Relaxed point defects in MgC5N2Be12 (R-3m)

Each is one defect in a periodic cell, named by the atoms that it adds and removes. Nearby atoms may have rearranged, and its site needn't be the most stable one. Unless it was free, the lattice is the bulk crystal's, which may come from another functional.

One interstitial H atom (Be384C160HMg32N64, atomic moments summing to 0.6 μB), relaxed in r2SCAN+rVV10:
641
Lattice="-12.0972 0 0 -6.0486 -10.4764 0 -6.0486 3.4921 35.0148" pbc="T T T"
Be -16.633 -9.603 0.627
Be -13.609 -9.603 0.627
Be -10.585 -9.603 0.627
Be -7.561 -9.603 0.627
Be -15.121 -6.984 0.627
Be -12.097 -6.984 0.627
Be -9.073 -6.984 0.627
Be -6.048 -6.984 0.627
Be -13.609 -4.365 0.627
Be -10.585 -4.365 0.627
Be -7.561 -4.365 0.627
Be -4.536 -4.365 0.627
Be -12.097 -1.746 0.627
Be -9.073 -1.746 0.627
Be -6.048 -1.746 0.627
Be -3.024 -1.746 0.627
C -15.122 -8.731 1.25
C -12.097 -8.731 1.25
C -9.073 -8.731 1.25
C -6.049 -8.731 1.25
C -13.61 -6.111 1.25
C -10.585 -6.111 1.25
C -4.537 -6.111 1.25
C -7.561 -6.111 1.25
C -12.097 -3.492 1.25
C -9.073 -3.492 1.25
C -6.049 -3.492 1.25
C -3.025 -3.492 1.25
C -10.585 -0.873 1.25
C -7.561 -0.873 1.25
C -4.537 -0.873 1.25
C -1.512 -0.873 1.25
Be -16.634 -7.858 1.873
Be -13.61 -7.858 1.873
Be -10.586 -7.858 1.873
Be -7.561 -7.858 1.873
Be -15.122 -5.239 1.873
Be -12.098 -5.239 1.873
Be -9.073 -5.239 1.873
Be -6.049 -5.239 1.873
Be -13.61 -2.62 1.873
Be -10.586 -2.62 1.873
Be -7.561 -2.62 1.873
Be -4.537 -2.62 1.873
Be -12.098 -0.001 1.873
Be -9.073 0 1.873
Be -6.049 -0.001 1.873
Be -3.025 -0.001 1.873
Be -15.122 -8.73 3.127
Be -12.097 -8.73 3.127
Be -9.073 -8.73 3.127
Be -6.049 -8.73 3.127
Be -13.609 -6.111 3.127
Be -10.585 -6.111 3.127
Be -7.561 -6.111 3.128
Be -4.537 -6.111 3.127
Be -12.097 -3.492 3.128
Be -9.073 -3.492 3.127
Be -6.049 -3.492 3.128
Be -3.024 -3.492 3.127
Be -10.585 -0.873 3.127
Be -7.561 -0.873 3.127
Be -4.537 -0.873 3.127
Be -1.512 -0.873 3.127
C -16.634 -7.858 3.751
C -13.61 -7.858 3.751
C -10.585 -7.858 3.751
C -7.561 -7.858 3.751
C -15.122 -5.238 3.751
C -12.098 -5.238 3.751
C -9.073 -5.238 3.751
C -6.049 -5.238 3.751
C -13.61 -2.619 3.751
C -10.586 -2.619 3.751
C -7.561 -2.619 3.751
C -4.537 -2.619 3.751
C -12.098 0 3.751
C -9.073 0 3.751
C -6.049 0 3.751
C -3.025 0 3.751
Be -16.634 -9.604 4.373
Be -13.61 -9.604 4.373
Be -10.586 -9.604 4.373
Be -7.562 -9.604 4.373
Be -15.122 -6.985 4.373
Be -12.098 -6.985 4.373
Be -9.074 -6.985 4.373
Be -6.049 -6.985 4.373
Be -13.61 -4.366 4.373
Be -10.586 -4.366 4.373
Be -7.562 -4.366 4.373
Be -4.537 -4.366 4.373
Be -12.098 -1.747 4.373
Be -9.074 -1.747 4.373
Be -6.049 -1.747 4.373
Be -3.025 -1.747 4.373
Be -16.634 -7.857 5.628
Be -13.609 -7.857 5.628
Be -10.585 -7.857 5.628
Be -7.561 -7.857 5.628
Be -15.122 -5.238 5.628
Be -12.097 -5.238 5.628
Be -9.073 -5.238 5.628
Be -6.049 -5.238 5.628
Be -13.61 -2.619 5.628
Be -10.585 -2.619 5.628
Be -7.561 -2.619 5.628
Be -4.537 -2.619 5.628
Be -12.097 0 5.628
Be -9.073 0 5.628
Be -6.049 0 5.628
Be -3.024 0 5.628
C -16.634 -9.604 6.251
C -13.61 -9.604 6.251
C -10.586 -9.604 6.251
C -7.561 -9.604 6.251
C -15.122 -6.985 6.251
C -12.098 -6.985 6.251
C -9.073 -6.985 6.251
C -6.049 -6.985 6.251
C -13.61 -4.365 6.251
C -10.586 -4.365 6.251
C -7.561 -4.365 6.251
C -4.537 -4.365 6.251
C -12.098 -1.746 6.251
C -9.073 -1.746 6.251
C -6.049 -1.746 6.251
C -3.025 -1.746 6.251
Be -18.146 -8.731 6.874
Be -15.122 -8.731 6.875
Be -12.098 -8.731 6.874
Be -9.074 -8.731 6.874
Be -16.634 -6.112 6.875
Be -13.61 -6.112 6.875
Be -10.586 -6.112 6.874
Be -7.561 -6.112 6.874
Be -15.122 -3.493 6.874
Be -12.098 -3.493 6.874
Be -9.074 -3.493 6.874
Be -6.049 -3.493 6.874
Be -13.61 -0.874 6.874
Be -10.586 -0.874 6.874
Be -7.562 -0.874 6.874
Be -4.537 -0.874 6.874
Be -16.634 -9.604 8.129
Be -13.609 -9.604 8.129
Be -10.585 -9.604 8.129
Be -7.561 -9.604 8.129
Be -15.122 -6.984 8.129
Be -12.097 -6.984 8.129
Be -9.073 -6.985 8.128
Be -6.049 -6.984 8.129
Be -13.61 -4.365 8.129
Be -10.585 -4.365 8.128
Be -7.561 -4.365 8.128
Be -4.537 -4.365 8.129
Be -12.097 -1.746 8.129
Be -9.073 -1.746 8.129
Be -6.049 -1.746 8.129
Be -3.024 -1.746 8.129
C -18.146 -8.731 8.752
C -15.122 -8.731 8.753
C -12.098 -8.731 8.752
C -9.073 -8.731 8.752
C -16.634 -6.112 8.752
C -13.61 -6.112 8.752
C -10.586 -6.112 8.752
C -7.561 -6.112 8.752
C -15.122 -3.493 8.753
C -12.098 -3.493 8.752
C -9.073 -3.493 8.752
C -6.049 -3.493 8.752
C -13.61 -0.874 8.753
C -10.586 -0.874 8.752
C -7.561 -0.874 8.752
C -4.537 -0.874 8.753
Be -16.634 -7.858 9.376
Be -13.61 -7.858 9.376
Be -10.586 -7.858 9.376
Be -7.562 -7.858 9.376
Be -15.122 -5.239 9.376
Be -12.098 -5.239 9.376
Be -9.074 -5.239 9.375
Be -6.049 -5.239 9.376
Be -13.61 -2.62 9.376
Be -10.586 -2.62 9.376
Be -7.561 -2.62 9.376
Be -4.537 -2.62 9.376
Be -12.098 -0.001 9.376
Be -9.074 -0.001 9.376
Be -6.049 -0.001 9.376
Be -3.025 -0.001 9.376
Be -18.146 -8.731 10.63
Be -15.122 -8.731 10.63
Be -12.097 -8.731 10.63
Be -9.073 -8.731 10.63
Be -16.634 -6.111 10.63
Be -13.61 -6.111 10.63
Be -10.585 -6.111 10.629
Be -7.561 -6.111 10.629
Be -15.122 -3.492 10.631
Be -12.098 -3.492 10.63
Be -9.073 -3.492 10.629
Be -6.049 -3.492 10.63
Be -13.61 -0.873 10.631
Be -10.586 -0.873 10.63
Be -7.561 -0.873 10.63
Be -4.537 -0.873 10.631
C -16.635 -7.858 11.256
C -13.61 -7.858 11.256
C -10.586 -7.858 11.255
C -7.562 -7.858 11.255
C -15.122 -5.239 11.256
C -12.098 -5.239 11.255
C -9.074 -5.239 11.255
C -6.05 -5.238 11.255
C -13.611 -2.62 11.256
C -10.586 -2.62 11.255
C -7.561 -2.62 11.255
C -4.537 -2.62 11.257
C -12.098 -0.001 11.256
C -9.074 -0.001 11.256
C -6.049 -0.001 11.256
C -3.025 -0.001 11.256
Be -18.148 -6.985 11.874
Be -15.123 -6.985 11.877
Be -12.098 -6.985 11.874
Be -9.074 -6.985 11.875
Be -16.635 -4.366 11.876
Be -13.61 -4.366 11.876
Be -10.586 -4.366 11.875
Be -7.562 -4.366 11.875
Be -15.123 -1.747 11.878
Be -12.098 -1.747 11.876
Be -9.074 -1.748 11.874
Be -6.05 -1.747 11.876
Be -13.611 0.872 11.876
Be -10.586 0.872 11.877
Be -7.562 0.872 11.877
Be -4.538 0.872 11.876
Be -16.637 -7.856 13.139
Be -13.608 -7.856 13.139
Be -10.585 -7.856 13.138
Be -7.562 -7.856 13.138
Be -15.122 -5.238 13.14
Be -12.096 -5.239 13.138
Be -9.073 -5.238 13.137
Be -6.051 -5.238 13.138
Be -16.634 -2.619 13.14
Be -13.61 -2.619 13.14
Be -10.585 -2.621 13.138
Be -7.562 -2.62 13.138
Be -12.098 0 13.14
Be -9.073 -0.002 13.139
Be -6.049 0 13.14
Be -3.025 0.001 13.14
N -18.15 -6.984 13.623
N -15.124 -6.985 13.627
N -12.097 -6.985 13.623
N -9.075 -6.984 13.626
N -16.636 -4.367 13.627
N -13.611 -4.366 13.627
N -10.586 -4.367 13.626
N -7.563 -4.367 13.626
N -15.123 -1.747 13.629
N -12.099 -1.748 13.627
N -9.075 -1.75 13.623
N -6.051 -1.748 13.627
N -13.611 0.872 13.627
N -10.587 0.871 13.627
N -7.562 0.872 13.627
N -4.539 0.872 13.627
Mg -18.151 -8.727 15.007
Mg -15.122 -8.73 15.004
Mg -12.094 -8.728 15.007
Mg -9.073 -8.729 15.007
Mg -16.639 -6.11 15.007
Mg -13.606 -6.109 15.006
Mg -10.585 -6.111 15.006
Mg -7.562 -6.111 15.006
Mg -15.122 -3.494 15.01
Mg -12.097 -3.492 15.008
Mg -9.074 -3.492 15.006
Mg -6.05 -3.493 15.008
Mg -13.608 -0.872 15.01
Mg -10.586 -0.879 15.007
Mg -7.562 -0.878 15.007
Mg -4.54 -0.872 15.01
N -19.664 -7.856 16.391
N -10.578 -7.857 16.391
N -16.667 -7.838 16.371
N -13.575 -7.837 16.371
N -18.149 -5.232 16.391
N -15.121 -5.235 16.392
N -12.094 -5.232 16.391
N -9.072 -5.237 16.388
N -16.632 -2.618 16.389
N -13.609 -2.618 16.389
N -10.587 -2.625 16.392
N -7.557 -2.624 16.391
N -15.121 0 16.389
N -12.099 0 16.392
N -9.072 -0.038 16.371
N -6.046 -0.001 16.392
Be -18.161 -6.977 16.869
Be -15.122 -6.974 16.876
Be -12.083 -6.977 16.869
Be -9.074 -6.984 16.873
Be -16.636 -4.363 16.873
Be -13.609 -4.363 16.873
Be -10.585 -4.367 16.873
Be -7.562 -4.366 16.874
Be -9.074 -1.763 16.869
Be -15.122 -1.747 16.875
Be -12.099 -1.749 16.873
Be -6.047 -1.75 16.873
Be -13.613 0.872 16.873
Be -10.595 0.867 16.877
Be -7.552 0.867 16.876
Be -4.534 0.872 16.873
H -9.073 1.746 17.505
Be -19.66 -7.857 18.141
Be -16.642 -7.852 18.138
Be -13.599 -7.852 18.138
Be -10.582 -7.857 18.141
Be -18.147 -5.236 18.141
Be -15.121 -5.221 18.145
Be -12.095 -5.235 18.141
Be -9.072 -5.238 18.138
Be -16.632 -2.618 18.141
Be -13.609 -2.619 18.141
Be -10.585 -2.621 18.141
Be -7.559 -2.622 18.141
Be -15.12 0 18.14
Be -12.112 -0.008 18.145
Be -9.073 -0.01 18.138
Be -6.033 -0.008 18.145
N -18.149 -6.984 18.622
N -12.096 -6.984 18.622
N -9.074 -6.985 18.625
N -15.122 -6.946 18.643
N -16.637 -4.361 18.623
N -13.607 -4.361 18.623
N -10.585 -4.367 18.625
N -7.562 -4.367 18.625
N -12.101 -1.753 18.623
N -6.046 -1.752 18.622
N -15.122 -1.747 18.626
N -9.073 -1.75 18.622
N -13.616 0.872 18.623
N -10.619 0.853 18.644
N -7.528 0.852 18.644
N -4.53 0.872 18.623
Mg -19.656 -6.113 20.008
Mg -16.632 -6.107 20.011
Mg -13.609 -6.107 20.011
Mg -10.586 -6.112 20.008
Mg -18.144 -3.492 20.01
Mg -15.121 -3.492 20.012
Mg -12.097 -3.492 20.01
Mg -9.072 -3.491 20.008
Mg -16.632 -0.874 20.012
Mg -13.608 -0.874 20.011
Mg -10.589 -0.876 20.011
Mg -7.555 -0.876 20.012
Mg -15.12 1.745 20.011
Mg -12.101 1.743 20.012
Mg -9.072 1.746 20.013
Mg -6.044 1.742 20.011
N -19.656 -7.857 21.388
N -16.631 -7.857 21.388
N -13.607 -7.857 21.388
N -10.583 -7.857 21.388
N -18.143 -5.238 21.388
N -15.12 -5.235 21.393
N -12.095 -5.237 21.388
N -9.071 -5.238 21.386
N -16.631 -2.618 21.389
N -13.608 -2.618 21.389
N -10.583 -2.618 21.388
N -7.558 -2.619 21.388
N -15.119 -0.001 21.389
N -12.097 -0.001 21.392
N -9.071 0.001 21.388
N -6.044 0 21.393
Be -18.145 -6.985 21.875
Be -15.12 -6.982 21.876
Be -12.097 -6.985 21.875
Be -9.073 -6.985 21.875
Be -16.632 -4.364 21.877
Be -13.61 -4.365 21.877
Be -10.584 -4.366 21.875
Be -7.56 -4.366 21.875
Be -15.121 -1.747 21.878
Be -12.098 -1.747 21.877
Be -9.072 -1.746 21.875
Be -6.047 -1.747 21.877
Be -16.632 0.871 21.877
Be -13.609 0.871 21.877
Be -10.587 0.871 21.876
Be -7.558 0.87 21.876
Be -19.657 -7.857 23.139
Be -16.632 -7.857 23.138
Be -13.608 -7.857 23.138
Be -10.583 -7.857 23.138
Be -18.145 -5.238 23.139
Be -15.12 -5.237 23.141
Be -12.096 -5.238 23.139
Be -9.071 -5.238 23.137
Be -16.632 -2.619 23.14
Be -13.608 -2.619 23.14
Be -10.584 -2.619 23.139
Be -7.559 -2.619 23.139
Be -15.12 0 23.14
Be -12.097 0 23.141
Be -9.071 0.001 23.138
Be -6.046 0 23.141
C -21.169 -6.984 23.759
C -18.145 -6.984 23.759
C -15.12 -6.984 23.76
C -12.096 -6.984 23.759
C -19.657 -4.365 23.759
C -16.633 -4.365 23.761
C -13.608 -4.365 23.76
C -10.584 -4.365 23.759
C -18.145 -1.746 23.76
C -15.12 -1.746 23.761
C -12.096 -1.746 23.76
C -9.072 -1.746 23.759
C -16.632 0.873 23.76
C -13.609 0.873 23.76
C -10.584 0.873 23.76
C -7.56 0.873 23.759
Be -19.658 -6.112 24.384
Be -16.633 -6.112 24.385
Be -13.609 -6.112 24.385
Be -10.584 -6.112 24.384
Be -18.146 -3.493 24.385
Be -15.121 -3.492 24.386
Be -12.096 -3.493 24.385
Be -9.072 -3.493 24.384
Be -16.633 -0.874 24.386
Be -13.609 -0.873 24.386
Be -10.585 -0.874 24.385
Be -7.561 -0.874 24.385
Be -15.121 1.746 24.385
Be -12.097 1.746 24.385
Be -9.072 1.746 24.385
Be -6.048 1.746 24.385
Be -21.169 -6.984 25.638
Be -18.145 -6.984 25.638
Be -15.121 -6.984 25.638
Be -12.096 -6.984 25.638
Be -19.657 -4.365 25.638
Be -16.633 -4.365 25.639
Be -13.608 -4.365 25.639
Be -10.584 -4.365 25.638
Be -18.145 -1.746 25.639
Be -15.121 -1.746 25.639
Be -12.096 -1.746 25.639
Be -9.072 -1.746 25.638
Be -16.633 0.874 25.639
Be -13.608 0.874 25.639
Be -10.584 0.873 25.639
Be -7.56 0.873 25.638
C -19.657 -6.111 26.262
C -16.633 -6.111 26.263
C -13.609 -6.111 26.263
C -10.584 -6.111 26.262
C -18.145 -3.492 26.263
C -15.121 -3.492 26.263
C -12.096 -3.492 26.263
C -9.072 -3.492 26.262
C -16.633 -0.873 26.263
C -13.609 -0.873 26.263
C -10.584 -0.873 26.263
C -7.56 -0.873 26.263
C -15.121 1.746 26.263
C -12.097 1.746 26.263
C -9.072 1.746 26.263
C -6.048 1.746 26.263
Be -21.17 -5.239 26.886
Be -18.146 -5.239 26.886
Be -15.121 -5.239 26.886
Be -12.097 -5.239 26.886
Be -19.658 -2.62 26.886
Be -16.634 -2.62 26.886
Be -13.609 -2.62 26.886
Be -10.585 -2.62 26.886
Be -18.146 0 26.886
Be -15.121 0 26.886
Be -12.097 0 26.886
Be -9.073 0 26.886
Be -16.633 2.619 26.886
Be -13.609 2.619 26.886
Be -10.585 2.619 26.886
Be -7.56 2.619 26.886
Be -19.657 -6.111 28.14
Be -16.633 -6.111 28.14
Be -13.608 -6.111 28.14
Be -10.584 -6.111 28.14
Be -18.145 -3.492 28.14
Be -15.121 -3.492 28.14
Be -12.096 -3.492 28.14
Be -9.072 -3.492 28.14
Be -16.633 -0.873 28.14
Be -13.608 -0.873 28.14
Be -10.584 -0.873 28.14
Be -7.56 -0.873 28.14
Be -15.121 1.746 28.14
Be -12.096 1.746 28.14
Be -9.072 1.746 28.14
Be -6.048 1.746 28.14
C -21.169 -5.238 28.763
C -18.145 -5.239 28.763
C -15.121 -5.239 28.763
C -12.097 -5.238 28.763
C -19.657 -2.619 28.763
C -16.633 -2.619 28.763
C -13.609 -2.619 28.763
C -10.584 -2.619 28.763
C -18.145 0 28.763
C -15.121 0 28.763
C -12.097 0 28.763
C -9.072 0 28.763
C -16.633 2.619 28.763
C -13.609 2.619 28.763
C -10.584 2.619 28.763
C -7.56 2.619 28.763
Be -21.17 -6.985 29.386
Be -18.146 -6.985 29.387
Be -15.121 -6.985 29.386
Be -12.097 -6.985 29.386
Be -19.658 -4.366 29.387
Be -16.633 -4.366 29.387
Be -13.609 -4.366 29.387
Be -10.585 -4.366 29.387
Be -18.146 -1.747 29.387
Be -15.121 -1.747 29.387
Be -12.097 -1.747 29.387
Be -9.073 -1.747 29.387
Be -16.633 0.873 29.387
Be -13.609 0.873 29.386
Be -10.585 0.873 29.386
Be -7.56 0.873 29.387
Be -21.169 -5.238 30.641
Be -18.145 -5.238 30.641
Be -15.121 -5.238 30.641
Be -12.096 -5.238 30.641
Be -19.657 -2.619 30.641
Be -16.633 -2.619 30.641
Be -13.608 -2.619 30.641
Be -10.584 -2.619 30.641
Be -18.145 0 30.641
Be -15.121 0 30.641
Be -12.096 0 30.641
Be -9.072 0 30.641
Be -16.633 2.619 30.641
Be -13.608 2.619 30.641
Be -10.584 2.619 30.641
Be -7.56 2.619 30.641
C -21.17 -6.985 31.264
C -18.145 -6.985 31.264
C -15.121 -6.985 31.264
C -12.097 -6.985 31.264
C -19.657 -4.366 31.264
C -16.633 -4.366 31.264
C -13.609 -4.366 31.264
C -10.584 -4.365 31.264
C -18.145 -1.746 31.264
C -15.121 -1.746 31.264
C -12.097 -1.746 31.264
C -9.072 -1.746 31.264
C -16.633 0.873 31.264
C -13.609 0.873 31.264
C -10.584 0.873 31.264
C -7.56 0.873 31.264
Be -22.682 -6.112 31.887
Be -19.658 -6.112 31.887
Be -16.633 -6.112 31.887
Be -13.609 -6.112 31.887
Be -21.17 -3.493 31.887
Be -18.146 -3.493 31.887
Be -15.121 -3.493 31.887
Be -12.097 -3.493 31.887
Be -19.658 -0.874 31.887
Be -16.633 -0.874 31.887
Be -13.609 -0.874 31.887
Be -10.585 -0.874 31.887
Be -18.146 1.746 31.887
Be -15.121 1.746 31.887
Be -12.097 1.746 31.887
Be -9.073 1.746 31.887
Be -21.169 -6.984 33.141
Be -18.145 -6.984 33.141
Be -15.121 -6.984 33.141
Be -12.097 -6.984 33.141
Be -19.657 -4.365 33.141
Be -16.633 -4.365 33.141
Be -13.609 -4.365 33.141
Be -10.584 -4.365 33.141
Be -18.145 -1.746 33.141
Be -15.121 -1.746 33.141
Be -12.097 -1.746 33.141
Be -9.072 -1.746 33.141
Be -16.633 0.873 33.141
Be -13.609 0.873 33.141
Be -10.584 0.873 33.141
Be -7.56 0.873 33.141
C -22.682 -6.112 33.764
C -19.658 -6.112 33.764
C -16.633 -6.112 33.764
C -13.609 -6.112 33.764
C -21.17 -3.492 33.764
C -18.146 -3.492 33.764
C -15.121 -3.492 33.764
C -12.097 -3.492 33.764
C -19.658 -0.873 33.764
C -16.633 -0.873 33.764
C -13.609 -0.873 33.764
C -10.585 -0.873 33.764
C -18.145 1.746 33.764
C -15.121 1.746 33.764
C -12.097 1.746 33.764
C -9.073 1.746 33.764
Be -21.17 -5.239 34.387
Be -18.146 -5.239 34.387
Be -15.122 -5.239 34.387
Be -12.097 -5.239 34.387
Be -19.658 -2.62 34.387
Be -16.634 -2.62 34.387
Be -13.609 -2.62 34.387
Be -10.585 -2.62 34.387
Be -18.146 -0.001 34.387
Be -15.122 -0.001 34.387
Be -12.097 -0.001 34.387
Be -9.073 -0.001 34.387
Be -16.634 2.619 34.387
Be -13.609 2.619 34.387
Be -10.585 2.619 34.387
Be -7.561 2.619 34.387
